Relaxed structures: R-3m Ca2PI(10-11) on Fm-3m CaF2(111)

4 cells of Ca2PI(10-11) on 10 of CaF2(111), with [01-1-1] along [10-1]; the film is strained by +3.2% and −3.8% in the plane and +0.3% along its normal. The learned potential PET-MAD placed the film on the substrate, for up to three pairs of terminations. DFT then relaxed up to 6 Å on each side of the interface, with the rest of the substrate held and the rest of the film rigid, and the same atoms of each slab alone.

The interface (100 Ca, 120 F, 20 I and 20 P atoms), relaxed in r2SCAN+rVV10:
260
Lattice="-7.6747 0 0 -1.9187 -16.6163 0 0 0 50.4" pbc="T T F"
F -9.589 -16.614 6.542
F -5.752 -16.614 6.542
F -7.67 -13.291 6.542
F -3.833 -13.291 6.542
F -5.752 -9.968 6.542
F -1.914 -9.968 6.542
F -7.67 -6.644 6.542
F -3.833 -6.644 6.542
F -5.752 -3.321 6.542
F -1.914 -3.321 6.542
Ca -7.673 -15.51 7.351
Ca -3.835 -15.51 7.351
Ca -5.754 -12.187 7.351
Ca -1.917 -12.187 7.351
Ca -7.673 -8.864 7.351
Ca -3.835 -8.864 7.351
Ca -5.754 -5.54 7.351
Ca -1.917 -5.54 7.351
Ca -7.673 -2.217 7.351
Ca -3.835 -2.217 7.351
F -5.752 -14.401 8.141
F -1.914 -14.401 8.141
F -7.67 -11.077 8.141
F -3.833 -11.077 8.141
F -5.752 -7.754 8.141
F -1.914 -7.754 8.141
F -7.67 -4.431 8.141
F -3.833 -4.431 8.141
F -5.752 -1.108 8.141
F -1.914 -1.108 8.141
F -7.674 -15.509 9.683
F -3.837 -15.509 9.683
F -5.756 -12.186 9.683
F -1.918 -12.186 9.683
F -7.674 -8.862 9.683
F -3.837 -8.862 9.683
F -5.756 -5.539 9.683
F -1.918 -5.539 9.683
F -7.674 -2.216 9.683
F -3.837 -2.216 9.683
Ca -5.76 -14.401 10.467
Ca -1.922 -14.401 10.467
Ca -7.678 -11.078 10.467
Ca -3.841 -11.078 10.467
Ca -5.76 -7.755 10.467
Ca -1.922 -7.755 10.467
Ca -7.678 -4.432 10.467
Ca -3.841 -4.432 10.467
Ca -5.76 -1.108 10.467
Ca -1.922 -1.108 10.467
F -7.675 -13.295 11.256
F -3.837 -13.295 11.256
F -5.756 -9.971 11.256
F -1.919 -9.971 11.256
F -7.675 -6.648 11.256
F -3.837 -6.648 11.256
F -5.756 -3.325 11.256
F -1.919 -3.325 11.256
F -3.837 -0.002 11.256
F 0 -0.002 11.256
F -5.756 -14.401 12.827
F -1.919 -14.401 12.827
F -7.675 -11.078 12.827
F -3.837 -11.078 12.827
F -5.756 -7.754 12.827
F -1.919 -7.754 12.827
F -7.675 -4.431 12.827
F -3.837 -4.431 12.827
F -5.756 -1.108 12.827
F -1.919 -1.108 12.827
Ca -7.675 -13.293 13.61
Ca -3.837 -13.293 13.61
Ca -5.756 -9.97 13.61
Ca -1.919 -9.97 13.61
Ca -7.675 -6.646 13.61
Ca -3.837 -6.646 13.61
Ca -5.756 -3.323 13.61
Ca -1.919 -3.323 13.61
Ca -3.837 0 13.61
Ca 0 0 13.61
F -7.675 -15.508 14.393
F -3.837 -15.508 14.393
F -5.756 -12.185 14.393
F -1.919 -12.185 14.393
F -7.675 -8.862 14.393
F -3.837 -8.862 14.393
F -5.756 -5.539 14.393
F -1.919 -5.539 14.393
F -7.675 -2.216 14.393
F -3.837 -2.216 14.393
F -7.675 -13.293 15.96
F -3.837 -13.293 15.96
F -5.756 -9.97 15.96
F -1.919 -9.97 15.96
F -7.675 -6.646 15.96
F -3.837 -6.646 15.96
F -5.756 -3.323 15.96
F -1.919 -3.323 15.96
F -3.837 0 15.96
F 0 0 15.96
Ca -7.675 -15.508 16.743
Ca -3.837 -15.508 16.743
Ca -5.756 -12.185 16.743
Ca -1.919 -12.185 16.743
Ca -7.675 -8.862 16.743
Ca -3.837 -8.862 16.743
Ca -5.756 -5.539 16.743
Ca -1.919 -5.539 16.743
Ca -7.675 -2.216 16.743
Ca -3.837 -2.216 16.743
F -5.756 -14.401 17.527
F -1.919 -14.401 17.527
F -7.675 -11.078 17.527
F -3.837 -11.078 17.527
F -5.756 -7.754 17.527
F -1.919 -7.754 17.527
F -7.675 -4.431 17.527
F -3.837 -4.431 17.527
F -5.756 -1.108 17.527
F -1.919 -1.108 17.527
F -7.671 -15.546 19.078
F -3.874 -15.531 19.096
F -5.765 -12.205 19.078
F -1.888 -12.204 19.078
F -3.799 -8.88 19.051
F -7.675 -8.839 19.067
F -5.796 -5.493 19.08
F -1.886 -5.48 19.091
F -7.707 -2.228 19.115
F -3.846 -2.214 19.117
Ca -1.929 -14.424 19.829
Ca -3.813 -11.075 19.783
Ca -5.759 -14.401 19.869
Ca -7.638 -11.056 19.866
Ca -5.733 -7.712 19.875
Ca -1.925 -7.749 19.882
Ca -3.854 -4.474 19.916
Ca -7.68 -4.411 19.866
Ca -5.798 -1.137 19.891
Ca -1.942 -1.102 19.904
F -3.821 -6.646 20.435
F -5.704 -9.927 20.508
F -7.675 -13.386 20.629
F -3.854 -13.278 20.615
F -1.892 -10.008 20.605
F -7.683 -6.594 20.642
F -0.025 0 20.648
F -5.736 -3.344 20.736
F -3.906 0 20.707
F -1.979 -3.301 20.773
F -3.836 -10.982 22.047
F -1.968 -14.405 22.109
F -7.339 -11.346 22.187
F -7.676 -8.853 22.19
F -7.684 -4.423 22.236
F -2.19 -7.663 22.322
F -5.492 -7.599 22.319
F -5.968 -1.168 22.271
F -1.9 -0.949 22.305
F -5.667 -14.34 22.352
F -3.927 -4.715 22.394
Ca -5.727 -9.879 22.754
Ca -7.764 -13.386 22.924
Ca -3.795 -13.085 22.927
Ca -1.878 -9.944 22.859
Ca -7.74 -6.689 22.873
Ca -1.972 -3.38 23.032
Ca -4.011 -0.086 22.955
Ca -1.964 -16.509 23.07
Ca -5.8 -3.431 23.092
F -3.914 -2.319 23.349
F -1.852 -12.1 23.512
Ca -3.792 -6.713 23.555
F -7.699 -15.503 23.655
F -3.839 -9.179 23.986
F -1.798 -5.49 23.955
F -6.003 -5.678 24.138
F -7.73 -2.277 24.096
F -3.367 -14.891 24.197
F -5.265 -11.688 24.222
I -7.63 -8.877 25.377
I -2.778 -0.728 25.765
Ca -4.499 -10.27 25.934
Ca -6.174 -6.138 26.347
Ca -3.229 -14.582 26.388
Ca -7.591 -1.93 26.357
P -3.936 -7.647 27.011
P -2.589 -11.937 27.123
P -5.499 -3.588 27.113
P -8.71 -16.034 27.184
Ca -1.816 -9.358 28.087
Ca -8.082 -13.462 28.194
Ca -3.298 -5.155 28.152
Ca -4.692 -1.036 28.184
I -6.462 -10.761 28.88
I -5.072 -14.889 29.037
I -7.96 -6.602 28.973
I -1.654 -2.527 29.058
Ca -4.883 -8.041 29.734
Ca -2.022 -16.342 29.845
Ca -3.499 -12.168 29.802
Ca -6.364 -3.89 29.832
P -8.98 -13.776 30.835
P -2.729 -9.615 30.792
P -4.182 -5.483 30.808
P -5.611 -1.333 30.84
Ca -6.785 -15.372 31.805
Ca -8.223 -11.218 31.805
Ca -1.988 -7.064 31.805
Ca -3.427 -2.91 31.805
I -5.217 -12.649 32.652
I -6.656 -8.495 32.652
I -8.095 -4.341 32.652
I -1.859 -0.187 32.652
Ca -2.209 -14.083 33.494
Ca -3.648 -9.928 33.494
Ca -5.087 -5.774 33.494
Ca -6.526 -1.62 33.494
P -7.689 -15.679 34.487
P -1.454 -11.525 34.487
P -2.893 -7.371 34.487
P -4.332 -3.217 34.487
Ca -6.933 -13.124 35.479
Ca -8.372 -8.97 35.479
Ca -2.136 -4.816 35.479
Ca -3.575 -0.662 35.479
I -3.926 -14.556 36.326
I -5.365 -10.402 36.326
I -6.804 -6.248 36.326
I -0.569 -2.094 36.326
Ca -8.593 -15.989 37.168
Ca -2.357 -11.835 37.168
Ca -3.796 -7.681 37.168
Ca -5.235 -3.527 37.168
P -7.827 -13.433 38.14
P -3.03 -5.125 38.14
P -1.63 -9.261 38.18
P -4.508 -0.953 38.18
Ca -5.614 -15.024 39.148
Ca -7.117 -10.853 39.102
Ca -0.817 -6.716 39.148
Ca -2.321 -2.545 39.102
I -2.63 -16.425 39.982
I -4.038 -12.287 39.975
I -5.508 -8.117 39.982
I -6.916 -3.979 39.975
Ca -8.662 -13.766 40.795
Ca -3.865 -5.458 40.795
Ca -2.578 -9.518 40.949
Ca -5.456 -1.21 40.949
P -8.084 -11.199 41.744
P -3.288 -2.891 41.744
P -6.395 -15.258 41.869
P -1.598 -6.949 41.869
Ca -5.881 -12.591 42.576
Ca -7.249 -8.768 42.61
Ca -1.085 -4.283 42.576
Ca -2.452 -0.46 42.61
I -4.487 -9.969 43.698
I -7.365 -1.661 43.698

The strained slab of R-3m Ca2PI(10-11) alone (40 Ca, 20 I and 20 P atoms), relaxed in r2SCAN+rVV10:
80
Lattice="-7.6747 0 0 -1.9187 -16.6163 0 0 0 32" pbc="T T F"
I -7.577 -8.919 6.79
I -2.78 -0.612 6.79
Ca -3.309 -14.604 7.896
Ca -4.816 -10.136 7.858
Ca -6.187 -6.295 7.896
Ca -7.695 -1.828 7.858
P -2.794 -11.948 8.617
P -5.672 -3.639 8.617
P -8.787 -16.005 8.729
P -3.99 -7.697 8.729
Ca -1.826 -9.37 9.543
Ca -4.704 -1.062 9.543
Ca -8.192 -13.444 9.685
Ca -3.395 -5.136 9.685
I -5.139 -14.918 10.508
I -6.557 -10.783 10.495
I -8.017 -6.61 10.508
I -1.761 -2.475 10.495
Ca -3.56 -12.181 11.347
Ca -6.439 -3.873 11.347
Ca -2.054 -16.349 11.374
Ca -4.932 -8.04 11.374
P -9.026 -13.77 12.344
P -2.755 -9.632 12.313
P -4.229 -5.461 12.344
P -5.633 -1.324 12.313
Ca -6.827 -15.37 13.316
Ca -8.266 -11.216 13.316
Ca -2.03 -7.061 13.316
Ca -3.47 -2.907 13.316
I -5.26 -12.647 14.163
I -6.699 -8.493 14.163
I -8.138 -4.339 14.163
I -1.902 -0.185 14.163
Ca -2.251 -14.08 15.005
Ca -3.69 -9.926 15.005
Ca -5.129 -5.772 15.005
Ca -6.568 -1.618 15.005
P -7.732 -15.677 15.998
P -1.496 -11.522 15.998
P -2.935 -7.368 15.998
P -4.374 -3.214 15.998
Ca -6.976 -13.122 16.99
Ca -8.415 -8.968 16.99
Ca -2.179 -4.814 16.99
Ca -3.618 -0.66 16.99
I -3.969 -14.553 17.837
I -5.408 -10.399 17.837
I -6.847 -6.245 17.837
I -0.611 -2.091 17.837
Ca -8.635 -15.987 18.679
Ca -2.4 -11.833 18.679
Ca -3.839 -7.678 18.679
Ca -5.278 -3.525 18.679
P -7.87 -13.431 19.651
P -1.672 -9.259 19.691
P -3.073 -5.123 19.651
P -4.55 -0.951 19.691
Ca -7.16 -10.85 20.612
Ca -2.363 -2.542 20.612
Ca -5.656 -15.022 20.659
Ca -0.86 -6.714 20.659
I -2.673 -16.423 21.493
I -4.08 -12.285 21.486
I -5.551 -8.115 21.493
I -6.958 -3.977 21.486
Ca -8.705 -13.764 22.306
Ca -3.908 -5.456 22.306
Ca -2.62 -9.516 22.459
Ca -5.498 -1.208 22.459
P -8.127 -11.197 23.255
P -3.33 -2.888 23.255
P -6.438 -15.255 23.38
P -1.641 -6.947 23.38
Ca -5.924 -12.588 24.087
Ca -7.292 -8.765 24.121
Ca -1.127 -4.28 24.087
Ca -2.495 -0.457 24.121
I -4.529 -9.966 25.209
I -7.407 -1.658 25.209
